Relaxed structures: Fm-3m Al(111) on R-3m CdCl2(0001)

13 cells of Al(111) on 7 of CdCl2(0001), with [4-1-3] along [41-50]; the film is strained by +0.2% and +0.2% in the plane and +0.0% along its normal. The learned potential PET-MAD placed the film on the substrate, for up to three pairs of terminations. DFT then relaxed up to 6 Å on each side of the interface, with the rest of the substrate held and the rest of the film rigid, and the same atoms of each slab alone.

The interface (Al78Cd28Cl56), relaxed in r2SCAN+rVV10:
162
Lattice="-1.9201 9.977 0 -7.6803 -6.6513 0 0 0 50.4" pbc="T T F"
Cl -7.683 -2.219 7.625
Cl -3.843 -2.219 7.625
Cl -5.763 1.107 7.625
Cl -1.923 1.107 7.625
Cl -7.683 4.432 7.625
Cl -3.843 4.432 7.625
Cl -1.923 7.758 7.625
Cd -5.762 -3.326 9.069
Cd -7.682 -0.001 9.069
Cd -3.842 -0.001 9.069
Cd -0.002 -0.001 9.069
Cd -5.762 3.325 9.069
Cd -1.922 3.325 9.069
Cd -3.842 6.65 9.069
Cl -7.683 -4.435 10.504
Cl -5.763 -1.109 10.504
Cl -1.923 -1.109 10.504
Cl -7.683 2.217 10.504
Cl -3.843 2.217 10.504
Cl -5.763 5.542 10.504
Cl -1.923 5.542 10.504
Cl -5.76 -3.326 13.466
Cl -7.68 0 13.466
Cl -3.84 0 13.466
Cl 0 0 13.466
Cl -5.76 3.326 13.466
Cl -1.92 3.326 13.466
Cl -3.84 6.651 13.466
Cd -7.68 -4.434 14.906
Cd -5.76 -1.109 14.906
Cd -1.92 -1.109 14.906
Cd -7.68 2.217 14.906
Cd -3.84 2.217 14.906
Cd -5.76 5.543 14.906
Cd -1.92 5.543 14.906
Cl -7.68 -2.217 16.345
Cl -3.84 -2.217 16.345
Cl -5.76 1.109 16.345
Cl -1.92 1.109 16.345
Cl -7.68 4.434 16.345
Cl -3.84 4.434 16.345
Cl -1.92 7.76 16.345
Cl -7.68 -4.434 19.258
Cl -5.76 -1.109 19.258
Cl -1.92 -1.109 19.258
Cl -7.68 2.217 19.258
Cl -3.84 2.217 19.258
Cl -5.76 5.543 19.258
Cl -1.92 5.543 19.258
Cd -7.68 -2.217 20.698
Cd -3.84 -2.217 20.698
Cd -5.76 1.109 20.698
Cd -1.92 1.109 20.698
Cd -7.68 4.434 20.698
Cd -3.84 4.434 20.698
Cd -1.92 7.76 20.698
Cl -5.76 -3.326 22.137
Cl -7.68 0 22.137
Cl -3.84 0 22.137
Cl 0 0 22.137
Cl -5.76 3.326 22.137
Cl -1.92 3.326 22.137
Cl -3.84 6.651 22.137
Cl -7.683 -2.223 25.006
Cl -3.843 -2.225 25.001
Cl -5.761 1.104 25.004
Cl -1.918 1.103 25.003
Cl -7.681 4.427 25.006
Cl -3.838 4.427 25.004
Cl -1.919 7.751 25.004
Cd -5.761 -3.332 26.431
Cd -7.679 -0.007 26.433
Cd -3.839 -0.006 26.422
Cd -5.759 3.32 26.431
Cd -1.92 3.319 26.432
Cd -3.841 6.646 26.422
Cd -1.921 9.969 26.431
Cl -7.683 -4.44 27.865
Cl -5.759 -1.115 27.861
Cl -1.922 -1.115 27.859
Cl -7.68 2.21 27.862
Cl -3.839 2.211 27.863
Cl -5.758 5.539 27.862
Cl -1.921 5.538 27.866
Al -5.53 -4.127 31.371
Al -3.902 -1.824 31.366
Al -6.714 -1.571 31.371
Al -2.28 0.483 31.371
Al -5.085 0.738 31.371
Al -7.888 0.988 31.375
Al -0.66 2.783 31.372
Al -3.459 3.046 31.371
Al -6.263 3.297 31.374
Al -9.073 3.549 31.375
Al -1.834 5.341 31.371
Al -4.636 5.598 31.374
Al -3.011 7.898 31.373
Al -4.059 -3.438 33.695
Al -6.867 -3.183 33.695
Al -2.436 -1.137 33.694
Al -5.24 -0.882 33.693
Al -8.047 -0.626 33.696
Al -0.813 1.165 33.696
Al -3.616 1.42 33.695
Al -6.421 1.677 33.697
Al -9.229 1.933 33.697
Al -1.993 3.723 33.697
Al -4.797 3.979 33.698
Al -7.604 4.237 33.697
Al -3.173 6.282 33.698
Al -7.012 -4.814 35.966
Al -5.387 -2.511 35.966
Al -8.194 -2.255 35.966
Al -0.956 -0.465 35.966
Al -3.763 -0.209 35.966
Al -6.569 0.047 35.966
Al -2.138 2.094 35.966
Al -4.944 2.349 35.966
Al -7.75 2.605 35.966
Al -3.32 4.652 35.966
Al -6.126 4.908 35.966
Al -1.695 6.954 35.966
Al -4.501 7.21 35.966
Al -5.535 -4.131 38.262
Al -3.91 -1.829 38.262
Al -6.717 -1.573 38.262
Al -2.286 0.473 38.262
Al -5.092 0.729 38.262
Al -7.898 0.985 38.262
Al -0.661 2.776 38.262
Al -3.467 3.032 38.262
Al -6.274 3.287 38.262
Al -9.08 3.543 38.262
Al -1.843 5.334 38.262
Al -4.649 5.59 38.262
Al -3.024 7.892 38.262
Al -4.054 -3.45 40.555
Al -6.861 -3.194 40.555
Al -2.43 -1.148 40.555
Al -5.236 -0.892 40.555
Al -8.042 -0.636 40.555
Al -0.805 1.155 40.555
Al -3.611 1.411 40.555
Al -6.417 1.666 40.555
Al -9.224 1.922 40.555
Al -1.987 3.713 40.555
Al -4.793 3.969 40.555
Al -7.599 4.225 40.555
Al -3.168 6.271 40.555
Al -7.006 -4.82 42.87
Al -5.382 -2.517 42.87
Al -8.188 -2.262 42.87
Al -0.951 -0.471 42.87
Al -3.757 -0.215 42.87
Al -6.563 0.041 42.87
Al -2.132 2.087 42.87
Al -4.939 2.343 42.87
Al -7.745 2.599 42.87
Al -3.314 4.646 42.87
Al -6.12 4.901 42.87
Al -1.689 6.948 42.87
Al -4.496 7.204 42.87

The strained slab of Fm-3m Al(111) alone (Al78), relaxed in r2SCAN+rVV10:
78
Lattice="-1.9201 9.977 0 -7.6803 -6.6513 0 0 0 25.6" pbc="T T F"
Al -5.52 -4.119 7.056
Al -3.895 -1.817 7.056
Al -6.702 -1.561 7.056
Al -2.271 0.485 7.056
Al -5.077 0.741 7.056
Al -7.883 0.997 7.056
Al -0.646 2.788 7.056
Al -3.452 3.044 7.056
Al -6.259 3.299 7.056
Al -9.065 3.555 7.056
Al -1.828 5.346 7.056
Al -4.634 5.602 7.056
Al -3.009 7.904 7.056
Al -4.056 -3.431 9.381
Al -6.862 -3.176 9.381
Al -2.431 -1.129 9.381
Al -5.237 -0.873 9.381
Al -8.044 -0.617 9.381
Al -0.806 1.173 9.381
Al -3.613 1.429 9.381
Al -6.419 1.685 9.381
Al -9.225 1.941 9.381
Al -1.988 3.731 9.381
Al -4.794 3.987 9.381
Al -7.601 4.243 9.381
Al -3.17 6.29 9.381
Al -7.007 -4.801 11.652
Al -5.382 -2.499 11.652
Al -8.188 -2.243 11.652
Al -0.951 -0.452 11.652
Al -3.757 -0.196 11.652
Al -6.564 0.06 11.652
Al -2.133 2.106 11.652
Al -4.939 2.362 11.652
Al -7.745 2.618 11.652
Al -3.314 4.664 11.652
Al -6.12 4.92 11.652
Al -1.69 6.967 11.652
Al -4.496 7.223 11.652
Al -5.53 -4.119 13.948
Al -3.905 -1.816 13.948
Al -6.711 -1.561 13.948
Al -2.28 0.486 13.948
Al -5.087 0.742 13.948
Al -7.893 0.998 13.948
Al -0.656 2.788 13.948
Al -3.462 3.044 13.948
Al -6.268 3.3 13.948
Al -9.074 3.556 13.948
Al -1.837 5.347 13.948
Al -4.644 5.602 13.948
Al -3.019 7.905 13.948
Al -4.049 -3.437 16.241
Al -6.855 -3.182 16.241
Al -2.424 -1.135 16.241
Al -5.23 -0.879 16.241
Al -8.037 -0.623 16.241
Al -0.799 1.167 16.241
Al -3.606 1.423 16.241
Al -6.412 1.679 16.241
Al -9.218 1.935 16.241
Al -1.981 3.726 16.241
Al -4.787 3.981 16.241
Al -7.594 4.237 16.241
Al -3.163 6.284 16.241
Al -7.001 -4.807 18.556
Al -5.376 -2.505 18.556
Al -8.183 -2.249 18.556
Al -0.946 -0.458 18.556
Al -3.752 -0.202 18.556
Al -6.558 0.053 18.556
Al -2.127 2.1 18.556
Al -4.933 2.356 18.556
Al -7.74 2.612 18.556
Al -3.309 4.658 18.556
Al -6.115 4.914 18.556
Al -1.684 6.961 18.556
Al -4.49 7.216 18.556
